Relaxed point defects in SrSiO3 (C2/c)

Each is one defect in a periodic cell, named by the atoms that it adds and removes. Nearby atoms may have rearranged, and its site needn't be the most stable one. Unless it was free, the lattice is the bulk crystal's, which may come from another functional.

Sr in place of one O atom (O53Si18Sr19, charge +4), loosely relaxed in r2SCAN:
90
Lattice="-4.0086 0 10.1278 12.3456 0 -0.0034 6.1728 10.7283 -0.0017" pbc="T T T"
Sr 11.269 8.881 0.009
Sr 7.27 8.957 0.038
O 9.073 2.903 1.142
O 7.317 6.424 1.074
O 11.469 6.617 1.145
O 13.497 10.089 1.075
O 17.507 10.251 1.118
O 5.016 3.159 1.203
O 15.289 6.364 1.234
O 9.147 10.059 1.19
O 1.381 2.895 1.286
Si 12.513 3.395 2.085
O 6.527 1.376 2.544
O 11.267 2.528 2.475
O 10.075 4.881 2.528
O 5.128 6.213 2.546
Si 6.708 6.809 2.496
O 6.467 8.464 2.518
Si 5.186 9.533 2.535
Si 12.911 10.42 2.515
O 3.83 1.37 2.601
Si 5.21 2.321 2.559
Si 9.659 3.267 2.56
Sr 3.137 4.223 2.6
Si 11.313 5.984 2.579
Si 3.627 6.955 2.572
O 16.15 8.563 2.552
O 11.351 9.817 2.556
Si 9.796 10.42 2.599
O 12.688 4.843 2.714
O 5.071 3.183 3.908
O 2.95 6.408 3.925
O 7.365 6.421 3.896
O 13.559 10.072 3.927
O 5.212 10.264 3.946
O 9.166 2.9 4.014
O 11.333 6.695 3.984
O 9.201 10.093 4.043
Sr 7.252 8.904 5.032
Sr 7.281 1.74 5.134
Sr 9.227 5.409 5.132
Sr 11.405 8.92 5.057
Sr 15.443 9.022 5.117
Sr -1.091 1.61 5.163
Sr 3.231 1.749 5.226
Sr 5.366 5.368 5.153
Sr 13.26 5.644 5.276
O 2.999 4.089 6.05
O 11.521 4.136 6.131
O 5.3 7.803 6.122
O 9.305 0.446 6.227
O 5.308 0.71 6.151
O 0.979 0.811 6.195
O 9.293 7.58 6.179
O 13.308 7.914 6.295
O 7.096 4.232 6.372
Si 3.118 4.772 7.502
O 4.457 5.771 7.525
Si 9.3 8.397 7.538
O 7.978 9.407 7.495
O 10.652 9.37 7.502
Si 1.601 0.325 7.586
Si 4.689 0.277 7.559
O 3.161 0.938 7.592
O -1.686 2.168 7.632
Si 10.916 3.821 7.582
O 9.366 4.467 7.589
O 1.836 5.85 7.61
Si 4.716 7.436 7.564
O 3.191 8.121 7.646
Si 9.326 1.163 7.652
O 8.001 2.17 7.655
Si 7.828 3.826 7.724
Si 1.642 7.52 7.692
O 3.147 3.985 8.891
O 1.03 0.627 9.045
O 5.305 0.604 8.985
O -0.798 4.235 8.992
O 5.412 7.734 8.969
O 9.32 7.754 8.997
O -3 0.442 9.07
O 1.028 7.813 9.131
O 7.344 4.145 9.234
Sr 9.435 5.629 9.881
Sr 7.14 1.54 10.013
Sr -0.885 1.602 10.04
Sr 1.196 5.315 10.032
Sr 5.229 5.331 10.048
Sr 3.206 1.819 10.071
Sr 11.411 8.99 10.098

Sr in place of one O atom (O53Si18Sr19, charge +3, atomic moments summing to 0.4 μB), loosely relaxed in r2SCAN:
90
Lattice="-4.0086 0 10.1278 12.3456 0 -0.0034 6.1728 10.7283 -0.0017" pbc="T T T"
Sr 11.281 8.847 0.02
Sr 7.255 8.98 0.02
O 7.303 6.455 1.063
O 13.5 10.079 1.067
O 17.503 10.286 1.121
O 1.318 2.941 1.222
O 9.101 2.898 1.159
O 5.025 3.162 1.192
O 15.289 6.375 1.225
O 11.425 6.601 1.151
O 9.14 10.052 1.181
O 6.526 1.369 2.529
Si 5.209 2.318 2.546
O 11.28 2.529 2.521
Si 12.745 3.196 2.491
Sr 3.132 4.226 2.548
O 5.131 6.232 2.535
Si 6.706 6.839 2.49
O 6.464 8.492 2.508
O 16.149 8.574 2.53
Si 5.18 9.556 2.531
O 11.35 9.809 2.545
Si 12.908 10.414 2.505
O 3.839 1.36 2.584
Si 9.724 3.25 2.575
O 10.045 4.884 2.569
Si 11.348 5.914 2.579
Si 3.625 6.964 2.563
Si 9.796 10.415 2.585
O 12.684 4.831 2.706
O 5.069 3.179 3.894
O 2.968 6.425 3.927
O 7.357 6.458 3.894
O 13.557 10.063 3.915
O 9.163 2.884 4.015
O 11.353 6.686 3.966
O 9.195 10.084 4.026
O 5.197 10.257 3.958
Sr 11.392 8.898 5.05
Sr 7.271 1.748 5.114
Sr 5.348 5.369 5.134
Sr 9.245 5.415 5.088
Sr 7.253 8.917 5.051
Sr 15.44 9.025 5.109
Sr -1.078 1.63 5.158
Sr 3.175 1.751 5.209
Sr 13.271 5.61 5.239
O 5.286 0.694 6.131
O 3.034 4.078 6.069
O 11.513 4.159 6.139
O 5.308 7.801 6.128
O 9.29 0.449 6.223
O 0.97 0.752 6.223
O 7.132 4.215 6.245
O 9.306 7.596 6.177
O 13.303 7.903 6.279
Si 3.131 4.773 7.514
O 4.467 5.774 7.534
O 10.658 9.37 7.539
Si 1.607 0.302 7.621
Si 4.702 0.285 7.562
O 3.162 0.929 7.606
Si 9.306 1.18 7.641
O -1.705 2.185 7.623
O 7.988 2.192 7.636
Si 10.893 3.841 7.582
Si 7.799 3.851 7.644
O 9.347 4.485 7.58
O 1.841 5.844 7.599
Si 4.715 7.437 7.567
O 3.186 8.119 7.627
Si 9.32 8.369 7.565
O 7.994 9.382 7.552
Si 1.639 7.51 7.674
O 3.143 3.995 8.907
O 5.352 0.642 8.969
O -0.811 4.237 8.994
O 9.346 7.68 9.002
O 5.396 7.756 8.972
O -3.014 0.454 9.057
O 1.027 0.627 9.071
O 7.226 4.221 9.089
O 1.029 7.815 9.113
Sr -0.924 1.623 10.046
Sr 1.187 5.324 10.016
Sr 9.338 5.522 9.968
Sr 7.187 1.679 10.086
Sr 3.238 1.83 10.079
Sr 5.241 5.343 10.101
Sr 11.421 8.999 10.084

Sr in place of one O atom (O53Si18Sr19, charge +1, atomic moments summing to 0.3 μB), loosely relaxed in r2SCAN:
90
Lattice="-4.0086 0 10.1278 12.3456 0 -0.0034 6.1728 10.7283 -0.0017" pbc="T T T"
Sr 9.257 5.398 0.046
Sr 11.286 8.842 0.027
Sr 3.003 1.695 0.077
Sr 7.345 1.784 0.055
Sr 5.012 5.338 0.093
O 7.244 6.436 1.021
O 9.153 2.934 1.141
O 13.488 2.93 1.104
O 5.161 3.088 1.079
O 11.302 6.692 1.14
O 13.5 10.064 1.073
O 17.49 10.283 1.112
O 15.276 6.452 1.176
O 9.149 10.009 1.167
O 3.871 1.322 2.529
O 6.505 1.347 2.516
Si 5.185 2.363 2.499
O 11.331 2.647 2.55
Si 12.877 3.283 2.531
O 12.649 4.941 2.54
Si 11.322 5.951 2.549
O 5.131 6.221 2.543
Si 6.687 6.839 2.459
O 6.487 8.493 2.452
O 16.168 8.514 2.515
Si 5.163 9.508 2.506
O 11.36 9.76 2.541
Si 12.9 10.418 2.511
Si 9.788 3.287 2.559
O 9.998 4.944 2.559
Si 3.583 6.866 2.577
Si 9.817 10.391 2.564
O 1.197 2.918 3.939
O 5.167 3.12 3.902
O 7.362 6.479 3.86
O 13.564 10.052 3.911
O 5.206 10.196 3.943
O 9.153 2.916 3.97
O 2.982 6.524 4.016
O 11.351 6.676 3.968
O 9.197 10.059 3.996
Sr -1.002 1.648 4.992
Sr 3.169 1.812 4.978
Sr 5.227 5.317 5.007
Sr 13.366 5.451 5.004
Sr 7.267 8.87 5.009
Sr 7.262 1.8 5.104
Sr 9.217 5.391 5.082
Sr 11.415 8.876 5.056
Sr 15.459 9.09 5.12
O 5.324 0.624 6.109
O 5.312 7.811 6.128
O 9.365 0.639 6.199
O 1.04 0.736 6.243
O 3.035 4.012 6.22
O 11.453 3.955 6.223
O 7.052 4.301 6.216
O 9.318 7.588 6.166
O 13.289 7.811 6.235
Si 4.742 0.267 7.549
Si 1.678 0.202 7.615
O 3.195 0.906 7.583
Si 9.426 1.479 7.591
O 7.856 2.252 7.612
Sr 0.999 2.956 7.606
Si 10.577 3.55 7.568
Si 7.695 3.917 7.629
O 9.239 4.611 7.595
Si 3.191 4.819 7.597
O 1.817 5.781 7.631
O 4.497 5.795 7.591
Si 1.603 7.452 7.642
Si 4.716 7.468 7.564
O 3.155 8.074 7.599
Si 9.355 8.3 7.585
O 8 9.306 7.594
O 10.657 9.343 7.564
O -0.896 3.967 8.918
O 3.075 3.965 8.944
O -2.948 0.649 8.995
O 5.379 0.628 8.965
O 1.087 0.715 9.016
O 9.368 7.601 9.013
O 5.365 7.838 8.967
O 7.113 4.286 9.073
O 1 7.804 9.074
Sr 7.277 1.752 10.099
Sr 9.364 5.393 10.104
Sr 11.413 8.941 10.122
Sr 3.211 9.098 10.06

Si in place of one O atom (O53Si19Sr18, charge +2), loosely relaxed in r2SCAN:
90
Lattice="-4.0086 0 10.1278 12.3456 0 -0.0034 6.1728 10.7283 -0.0017" pbc="T T T"
Sr 5.117 5.338 0.042
Sr 13.484 5.531 -0.004
O 9.379 10.017 0.968
O 17.336 10.138 0.96
O 9.065 2.924 1.148
O 5.227 3.161 1.104
O 7.326 6.4 1.058
O 11.524 6.586 1.189
O 13.294 9.955 1.152
O 15.291 6.758 1.268
Si 12.935 3.172 2.209
O 3.853 1.442 2.433
O 11.326 2.608 2.361
O 6.564 8.493 2.393
Si 5.289 9.538 2.389
Si 9.761 10.543 2.405
O 6.475 1.342 2.545
Si 5.206 2.422 2.507
Si 9.802 3.265 2.519
Si 6.732 6.826 2.468
O 10.059 4.918 2.552
Si 11.439 5.858 2.606
O 5.155 6.273 2.558
Si 12.789 10.409 2.593
Si 3.652 6.992 2.68
Si 1.07 0.665 2.761
O 12.714 4.76 2.793
O 4.01 8.65 2.9
O 11.185 9.869 2.858
O 5.845 10.61 3.545
O 1.13 2.197 3.59
O 8.576 10.482 3.582
O 5.178 3.13 3.934
O 7.374 6.517 3.897
O 9.249 2.892 3.977
O 11.41 6.664 3.986
O 13.512 10.035 3.963
O 3.017 6.571 4.08
Sr 9.27 5.43 5.044
Sr 7.26 1.823 5.052
Sr 11.342 1.84 5.125
Sr 3.199 1.942 5.132
Sr 5.242 5.321 5.053
Sr 7.238 8.823 5.129
Sr 11.501 8.819 5.146
Sr 13.415 5.501 5.153
Sr 15.325 8.974 5.21
O 5.273 0.673 6.087
O 3.061 4.082 6.149
O 9.302 7.692 6.095
O 5.273 7.861 6.134
O 9.39 0.488 6.166
O 0.906 0.65 6.178
O 11.544 4.236 6.155
O 7.138 4.288 6.226
O 13.323 7.824 6.305
Si 4.663 0.317 7.523
O 3.121 0.948 7.521
O 4.48 5.783 7.525
Si 9.323 8.378 7.539
O 10.646 9.388 7.544
Si 1.574 0.312 7.587
Si 9.353 1.232 7.58
O 8.026 2.237 7.552
O -1.678 2.261 7.597
Si 7.815 3.902 7.62
Si 10.895 3.919 7.582
O 9.356 4.557 7.566
Si 3.152 4.776 7.588
Si 4.71 7.432 7.571
O 7.992 9.379 7.588
O 1.835 5.798 7.677
Si 1.622 7.446 7.723
O 3.167 8.082 7.668
O 5.289 0.688 8.937
O 9.361 7.604 8.924
O -2.99 0.506 8.998
O 0.992 0.701 9.016
O 3.217 4.007 8.973
O -0.824 4.28 9.01
O 5.403 7.755 8.965
O 7.241 4.21 9.077
O 0.99 7.814 9.128
Sr 7.174 1.671 10.044
Sr -0.912 1.814 10.063
Sr 3.192 1.85 10.103
Sr 5.269 5.305 10.121
Sr 7.316 8.765 10.111
Sr 3.316 9.045 10.072
Sr 11.331 8.962 10.097

Si in place of one O atom (O53Si19Sr18, charge +4), loosely relaxed in r2SCAN:
90
Lattice="-4.0086 0 10.1278 12.3456 0 -0.0034 6.1728 10.7283 -0.0017" pbc="T T T"
Sr 9.276 5.288 0.012
Sr 5.099 5.353 0.032
Sr 15.368 9.019 0.018
Sr 11.29 8.668 0.124
O 5.198 3.122 1.033
O 7.317 6.438 1.011
O 9.253 10.246 1.005
O 13.463 2.718 1.095
O 9.089 2.865 1.148
O 13.215 10 1.106
O 17.551 10.272 1.094
O 11.679 6.459 1.284
O 15.285 6.803 1.258
Si 6.74 6.806 2.438
Si 9.72 10.68 2.442
O 6.452 1.363 2.538
Si 5.231 2.485 2.48
Si 12.803 2.895 2.509
Si 9.743 3.206 2.549
O 5.155 6.306 2.54
O 6.64 8.494 2.491
Si 5.384 9.558 2.481
O 3.821 1.564 2.598
O 11.235 2.402 2.585
O 10.126 4.819 2.563
Si 12.748 10.433 2.57
Si 11.525 5.709 2.678
Si 3.652 7.03 2.668
O 11.118 9.917 2.833
O 4.054 8.694 2.887
O 12.741 4.49 2.957
O 8.57 10.519 3.659
O 7.404 6.405 3.838
O 5.877 10.559 3.76
O 5.31 3.264 3.872
O 13.481 10.017 3.919
Si 1.081 0.754 3.984
O 9.123 2.911 3.993
O 11.483 6.545 4.034
O 3.011 6.613 4.067
Sr 7.245 1.826 5.06
Sr 5.251 5.409 5.067
Sr 9.278 5.376 5.056
Sr 7.296 8.506 5.073
Sr 11.519 8.766 5.117
Sr 10.987 1.898 5.202
Sr 3.597 2.131 5.191
Sr 15.303 8.972 5.206
Sr 1.095 5.518 5.259
O 1.135 0.819 5.69
O 5.364 0.658 6.111
O 11.489 4.175 6.127
O 9.333 7.62 6.118
O 9.278 0.503 6.191
O 3.106 4.162 6.176
O 7.101 4.318 6.243
O 5.295 7.875 6.157
O 13.33 7.843 6.335
Si 1.634 0.391 7.292
O 7.994 9.482 7.308
O 3.169 0.981 7.39
Si 4.702 0.291 7.521
Si 9.291 8.408 7.512
O 10.638 9.379 7.527
Si 9.247 1.231 7.624
O 7.946 2.26 7.575
O 10.561 2.268 7.614
Si 7.773 3.932 7.637
Si 10.853 3.92 7.578
O 9.325 4.575 7.569
Si 3.187 4.832 7.632
O 4.515 5.827 7.582
Si 4.73 7.475 7.605
O 1.862 5.84 7.731
O 3.186 8.121 7.678
Si 1.639 7.494 7.757
O 0.814 0.911 8.512
O 9.21 7.708 8.935
O -3.083 0.476 9.012
O 5.255 0.672 8.958
O 3.256 4.021 8.989
O -0.819 4.306 8.97
O 5.42 7.814 8.999
O 7.229 4.249 9.101
O 1.007 7.88 9.159
Sr 7.182 1.722 10.039
Sr -0.876 1.858 9.981
Sr 3.179 1.86 10.052
Sr 9.503 5.496 10.088
Sr 3.308 9.039 10.073

Si in place of one O atom (O53Si19Sr18, charge +6), loosely relaxed in r2SCAN:
90
Lattice="-4.0086 0 10.1278 12.3456 0 -0.0034 6.1728 10.7283 -0.0017" pbc="T T T"
Sr 3.087 1.559 0.048
Sr 11.142 8.905 0.019
Sr 15.385 9.026 0.01
Sr 7.313 1.855 0.138
Sr 5.128 5.304 0.085
O 13.613 3.089 0.833
O 7.321 6.389 0.95
O 5.082 3.108 1.102
O 15.309 6.364 1.092
O 11.342 6.714 1.122
O 13.419 10.1 1.057
O 17.46 10.262 1.133
O 9.32 2.869 1.156
O 9.062 10.063 1.207
Si 12.74 3.532 2.012
Si 6.732 6.778 2.373
O 6.498 8.422 2.394
O 6.434 1.377 2.548
Si 5.119 2.401 2.522
Si 11.32 6.04 2.545
O 5.188 6.145 2.476
Si 3.632 6.762 2.496
O 16.176 8.415 2.48
Si 5.164 9.414 2.471
Si 12.83 10.433 2.497
O 3.768 1.396 2.565
O 11.536 2.661 2.58
Si 9.87 3.281 2.576
O 10.105 4.918 2.562
O 12.747 5.019 2.563
O 11.27 9.814 2.564
Si 9.735 10.45 2.603
O 7.425 6.422 3.769
O 3.041 6.383 3.939
O 5.229 10.071 3.931
O 13.509 10.061 3.891
O 9.326 2.866 4.008
O 5.124 3.128 3.959
O 11.354 6.734 3.968
O 9.132 10.19 4.068
Sr 11.069 1.374 4.914
Sr 5.452 5.36 4.947
Sr 7.264 8.731 4.878
Sr 7.276 1.77 5.006
Sr 9.222 5.532 5.003
Sr 13.383 5.852 5.005
Sr 15.403 8.919 4.985
Sr 3.43 1.738 5.08
Sr 11.399 8.993 5.059
O 11.959 3.705 6.001
O 5.317 7.723 6.033
O 9.175 0.356 6.149
O 9.25 7.662 6.125
O 5.363 0.765 6.172
O 7.377 4.367 6.24
O 13.261 7.922 6.245
O 2.332 3.784 6.506
O 0.99 1.52 6.6
Si 0.914 3.116 6.928
O 7.953 9.672 7.188
O 4.307 5.66 7.251
Si 10.985 3.54 7.402
Si 4.677 7.355 7.44
Si 9.214 8.537 7.449
O -1.707 1.984 7.482
O 3.166 8.057 7.544
O 10.592 9.461 7.491
Si 4.753 0.349 7.59
O 3.235 1.091 7.631
Si 9.228 1.058 7.572
O 8.063 2.244 7.597
Si 7.958 3.895 7.635
O 9.695 4.455 7.592
O 1.701 5.881 7.638
Si 1.724 0.47 7.733
Si 2.978 4.854 7.7
Si 1.578 7.574 7.663
O 0.065 3.577 8.305
O 5.369 7.576 8.857
O 9.079 7.912 8.902
O -3.049 0.391 9.005
O 5.373 0.644 9.011
O 3.136 4.078 9.052
O 7.446 4.34 9.069
O 0.998 7.918 9.093
O 1.087 0.625 9.159
Sr 9.298 5.832 9.965
Sr 7.248 1.587 10.054
Sr 5.304 5.335 10.062
Sr 3.223 8.923 10.088

Si in place of one O atom (O53Si19Sr18, charge -2), loosely relaxed in r2SCAN:
90
Lattice="-4.0086 0 10.1278 12.3456 0 -0.0034 6.1728 10.7283 -0.0017" pbc="T T T"
Sr 11.291 8.814 0.033
Sr 3.037 1.525 0.262
O 7.291 6.375 1.013
O 11.271 6.549 0.98
O 9.118 2.879 1.131
O 13.536 2.944 1.073
O 13.581 10.02 1.135
O 17.528 10.273 1.101
O 5.105 3.03 1.189
O 15.142 6.446 1.286
O 9.163 9.904 1.304
Si 6.659 6.777 2.416
O 6.482 8.434 2.406
O 11.35 2.623 2.457
Si 9.795 3.238 2.527
Si 12.882 3.29 2.48
O 9.999 4.898 2.542
O 12.633 4.935 2.545
Si 11.303 5.943 2.45
O 5.108 6.159 2.451
O 16.186 8.485 2.479
Si 5.179 9.469 2.473
O 6.531 1.312 2.555
Si 5.193 2.301 2.602
Si 3.589 6.841 2.598
O 11.427 9.723 2.586
Si 12.961 10.387 2.555
O 3.895 1.238 2.674
Si 9.874 10.302 2.676
O 11.308 6.865 3.722
O 7.281 6.428 3.84
O 1.197 2.894 3.883
O 5.231 10.139 3.915
O 9.203 2.842 3.953
O 5.203 3.061 3.994
O 13.62 10.051 3.967
O 3.09 6.54 4.084
O 9.274 9.946 4.1
Sr -0.897 1.6 4.921
Sr 1.104 5.376 5.047
Sr 9.174 5.449 5
Sr 3.056 1.808 5.128
Sr 5.251 5.254 5.057
Sr 11.416 8.767 5.147
Sr 7.268 8.878 5.054
Sr 3.168 9.03 5.146
Sr 7.351 1.719 5.195
O 11.324 5.28 6.009
O 1.019 0.469 6.122
O 5.374 7.736 6.144
O 9.505 0.496 6.231
O 5.284 0.631 6.153
O 3.159 4.037 6.162
O 7.11 4.155 6.208
O 9.232 7.604 6.186
O 13.379 7.867 6.257
Si 10.979 4.693 7.477
O 9.246 4.792 7.541
Si 1.532 0.259 7.639
Si 4.647 0.267 7.572
O 3.103 0.911 7.611
Si 9.725 1.342 7.628
O 8.268 2.283 7.6
Si 7.871 3.896 7.6
Si 3.173 4.742 7.59
O 4.518 5.74 7.592
O 1.884 5.792 7.618
Si 4.756 7.394 7.572
O 3.229 8.053 7.593
Si 9.252 8.33 7.602
O 7.93 9.313 7.598
O 10.597 9.338 7.586
Si -0.659 2.61 7.741
Si 1.665 7.444 7.657
O 11.413 5.671 8.69
O -2.865 0.468 9.012
O 5.334 0.647 8.959
O 3.185 3.977 8.983
O 7.17 4.152 9.022
O 5.397 7.77 8.979
O 9.253 7.667 9.05
O 1.131 7.864 9.099
O 1.068 0.433 9.178
Sr 7.329 1.683 10.002
Sr 3.195 1.786 10.119
Sr 0.964 5.169 10.053
Sr 5.242 5.271 10.092
Sr 9.364 5.433 10.06
Sr 11.381 8.767 10.068
Sr 3.263 8.99 10.075

Si in place of one O atom (O53Si19Sr18, charge -4), loosely relaxed in r2SCAN:
90
Lattice="-4.0086 0 10.1278 12.3456 0 -0.0034 6.1728 10.7283 -0.0017" pbc="T T T"
Sr 9.238 5.326 0.047
Sr 11.285 8.81 0.032
Sr 7.217 1.795 0.071
Sr 11.214 1.775 0.129
Sr 3.075 1.883 0.086
Sr 5.066 5.253 0.122
Sr 13.486 5.345 0.137
Sr 15.479 8.964 0.1
O 13.244 2.804 0.896
O 5.399 2.998 1.015
O 13.451 9.988 1.035
O 7.334 6.534 1.069
O 15.217 6.794 1.08
O 17.55 10.267 1.109
O 8.969 3.016 1.17
O 11.315 6.612 1.155
O 9.154 10.027 1.168
O 6.519 1.291 2.507
O 11.09 2.453 2.541
Si 1.027 3.179 2.533
O 5.192 6.313 2.541
Si 6.718 6.914 2.497
O 16.226 8.542 2.55
O 6.57 8.572 2.507
Si 5.169 9.514 2.53
O 11.345 9.689 2.521
Si 12.872 10.42 2.478
O 3.913 1.296 2.567
Si 4.942 2.69 2.558
Si 9.696 3.246 2.589
O 12.58 4.798 2.588
O 9.938 4.926 2.579
Si 11.323 5.842 2.561
Si 3.474 6.528 2.587
Si 9.838 10.402 2.564
Si 3.138 4.166 2.674
O 7.399 6.535 3.892
O 11.35 6.652 3.946
O 13.526 9.964 3.879
O 9.045 3.008 4.047
O 9.224 10.025 3.996
O 5.256 10.258 3.952
O 5.521 2.993 4.063
O 2.965 6.805 4.133
Sr 11.389 1.76 4.886
Sr 7.249 1.665 4.978
Sr 3.066 1.902 4.965
Sr 5.177 5.219 4.987
Sr 1.141 5.412 4.986
Sr 11.41 8.848 5.034
Sr 7.251 8.965 5.029
Sr 15.503 9.037 4.976
Sr 9.219 5.404 5.061
O 5.28 0.588 6.131
O 11.497 4.248 6.096
O 9.335 0.491 6.16
O 0.961 0.711 6.196
O 9.31 7.623 6.168
O 5.37 7.827 6.159
O 3.099 3.972 6.268
O 7.126 4.36 6.275
O 13.243 7.835 6.282
Si 10.899 3.885 7.532
Si 1.589 0.309 7.609
Si 4.679 0.274 7.574
O 3.14 0.926 7.612
Si 9.346 1.227 7.573
O -1.673 2.237 7.57
O 8.023 2.247 7.583
Si 7.794 3.902 7.643
O 9.355 4.52 7.613
Si 3.144 4.776 7.636
O 1.833 5.804 7.625
O 4.47 5.79 7.551
Si 4.713 7.441 7.553
Si 1.622 7.459 7.649
O 3.171 8.086 7.564
Si 9.297 8.333 7.595
O 10.62 9.346 7.631
O 7.986 9.376 7.575
O 5.369 0.675 8.948
O -0.745 4.264 8.914
O -2.971 0.445 8.958
O 0.933 0.638 9.021
O 9.242 7.547 8.97
O 5.355 7.8 8.969
O 3.195 4.07 9.054
O 7.159 4.241 9.062
O 1.063 7.839 9.09
Sr 3.231 9.042 10.123

Si in place of one O atom (O53Si19Sr18, charge +3, atomic moments summing to 0.5 μB), loosely relaxed in r2SCAN:
90
Lattice="-4.0086 0 10.1278 12.3456 0 -0.0034 6.1728 10.7283 -0.0017" pbc="T T T"
Sr 5.127 5.348 0.041
O 9.302 10.1 0.962
O 17.418 10.172 0.957
O 5.223 3.161 1.092
O 7.336 6.418 1.051
O 13.28 9.957 1.141
O 9.055 2.908 1.151
O 11.522 6.587 1.171
O 15.299 6.765 1.258
Si 12.881 3.085 2.297
O 11.299 2.567 2.379
O 6.592 8.51 2.406
Si 5.309 9.534 2.376
Si 9.757 10.587 2.387
O 6.46 1.342 2.54
O 3.835 1.48 2.451
Si 5.212 2.442 2.505
Si 9.771 3.252 2.526
O 10.078 4.893 2.539
Si 6.748 6.834 2.466
Si 11.451 5.835 2.571
O 5.168 6.294 2.554
Si 12.78 10.411 2.583
O 12.75 4.71 2.677
Si 3.659 7.002 2.67
O 11.156 9.878 2.834
Si 1.062 0.734 2.934
O 4.02 8.671 2.881
O 8.536 10.53 3.545
O 5.861 10.643 3.519
O 1.093 2.249 3.727
O 5.195 3.149 3.932
O 7.394 6.516 3.891
O 9.234 2.886 3.988
O 11.463 6.61 3.965
O 13.493 10.03 3.955
O 3.02 6.582 4.066
Sr 9.278 5.406 5.043
Sr 7.254 1.823 5.064
Sr 5.251 5.338 5.054
Sr 7.243 8.78 5.141
Sr 11.512 8.788 5.127
Sr 11.287 1.827 5.206
Sr 3.263 1.975 5.174
Sr 13.432 5.479 5.152
Sr 15.311 8.966 5.204
O 5.28 0.664 6.083
O 3.078 4.098 6.146
O 9.318 7.667 6.09
O 5.271 7.858 6.124
O 9.372 0.471 6.204
O 0.903 0.619 6.151
O 11.547 4.224 6.171
O 7.128 4.3 6.251
O 13.319 7.803 6.294
Si 4.665 0.296 7.514
O 3.123 0.928 7.501
O 4.489 5.788 7.533
Si 9.336 8.363 7.532
O 10.659 9.369 7.528
Si 1.578 0.288 7.56
Si 9.331 1.231 7.612
O 8.01 2.24 7.562
O -1.697 2.263 7.616
Si 7.815 3.908 7.636
Si 10.888 3.923 7.597
O 9.355 4.567 7.572
Si 3.161 4.781 7.59
Si 4.709 7.437 7.563
O 3.162 8.078 7.648
O 8.001 9.359 7.565
O 1.835 5.792 7.68
Si 1.618 7.439 7.715
O 5.27 0.667 8.937
O 9.366 7.61 8.929
O -3.007 0.528 9.041
O 1.003 0.672 8.994
O 3.228 4.005 8.97
O -0.834 4.279 9.03
O 5.398 7.773 8.957
O 7.267 4.204 9.109
O 0.993 7.82 9.121
Sr 7.12 1.684 10.013
Sr -0.844 1.822 10.008
Sr 3.303 9.009 10.028
Sr 3.185 1.849 10.087
Sr 5.264 5.307 10.112
Sr 9.481 5.55 10.115
Sr 7.296 8.781 10.094
Sr 11.344 8.972 10.095

Si in place of one O atom (O53Si19Sr18, charge +1, atomic moments summing to 0.3 μB), loosely relaxed in r2SCAN:
90
Lattice="-4.0086 0 10.1278 12.3456 0 -0.0034 6.1728 10.7283 -0.0017" pbc="T T T"
Sr 9.273 5.306 0.006
Sr 5.096 5.319 0.056
Sr 13.475 5.509 0.054
O 9.377 10.006 0.967
O 17.334 10.129 0.955
O 5.272 3.142 1.11
O 7.31 6.388 1.061
O 13.319 9.947 1.143
O 9.119 2.901 1.166
O 11.444 6.624 1.166
O 15.284 6.795 1.264
Si 13.114 3.233 2.201
O 11.392 2.667 2.438
O 6.553 8.483 2.385
Si 5.279 9.53 2.386
Si 9.771 10.51 2.41
O 6.497 1.319 2.547
O 3.888 1.404 2.455
Si 5.224 2.404 2.512
Si 9.857 3.268 2.537
Si 6.719 6.82 2.469
O 10.018 4.939 2.551
Si 11.389 5.892 2.585
O 5.141 6.268 2.56
Si 12.804 10.388 2.585
O 12.677 4.845 2.727
Si 3.639 6.995 2.681
Si 1.056 0.658 2.768
O 11.208 9.828 2.83
O 4.001 8.651 2.905
O 5.819 10.587 3.548
O 1.124 2.12 3.63
O 8.605 10.423 3.59
O 5.225 3.107 3.943
O 7.358 6.518 3.901
O 9.254 2.902 3.986
O 11.359 6.692 3.973
O 13.52 10.015 3.959
O 3.02 6.596 4.094
Sr 7.27 1.824 5.047
Sr 5.23 5.305 5.042
Sr 9.261 5.431 5.036
Sr 11.356 1.847 5.095
Sr 3.183 1.942 5.083
Sr 13.419 5.478 5.084
Sr 7.23 8.845 5.135
Sr 11.494 8.818 5.146
Sr 15.327 8.975 5.214
O 5.274 0.662 6.076
O 11.538 4.248 6.146
O 9.287 7.697 6.106
O 5.267 7.862 6.136
O 9.386 0.499 6.156
O 0.887 0.635 6.199
O 3.07 4.069 6.152
O 7.139 4.282 6.208
O 13.316 7.809 6.295
Si 4.663 0.327 7.518
O 3.119 0.955 7.518
O 4.475 5.78 7.519
O 10.639 9.393 7.549
Si 1.567 0.325 7.607
Si 9.356 1.238 7.575
O 8.029 2.244 7.556
O -1.678 2.27 7.595
Si 7.806 3.907 7.611
Si 10.888 3.927 7.573
O 9.348 4.561 7.56
Si 3.15 4.766 7.588
Si 4.701 7.427 7.569
Si 9.316 8.378 7.553
O 7.991 9.387 7.613
O 1.827 5.779 7.666
Si 1.61 7.425 7.713
O 3.154 8.068 7.662
O 5.302 0.702 8.925
O 9.362 7.593 8.931
O -2.986 0.488 8.979
O 0.993 0.723 9.036
O 3.222 4.008 8.977
O 7.2 4.238 9.044
O -0.827 4.299 8.995
O 5.389 7.758 8.962
O 0.98 7.793 9.118
Sr 7.204 1.712 10.104
Sr -0.948 1.867 10.121
Sr 3.217 1.855 10.115
Sr 7.307 8.779 10.104
Sr 3.313 9.05 10.069
Sr 11.34 8.964 10.083
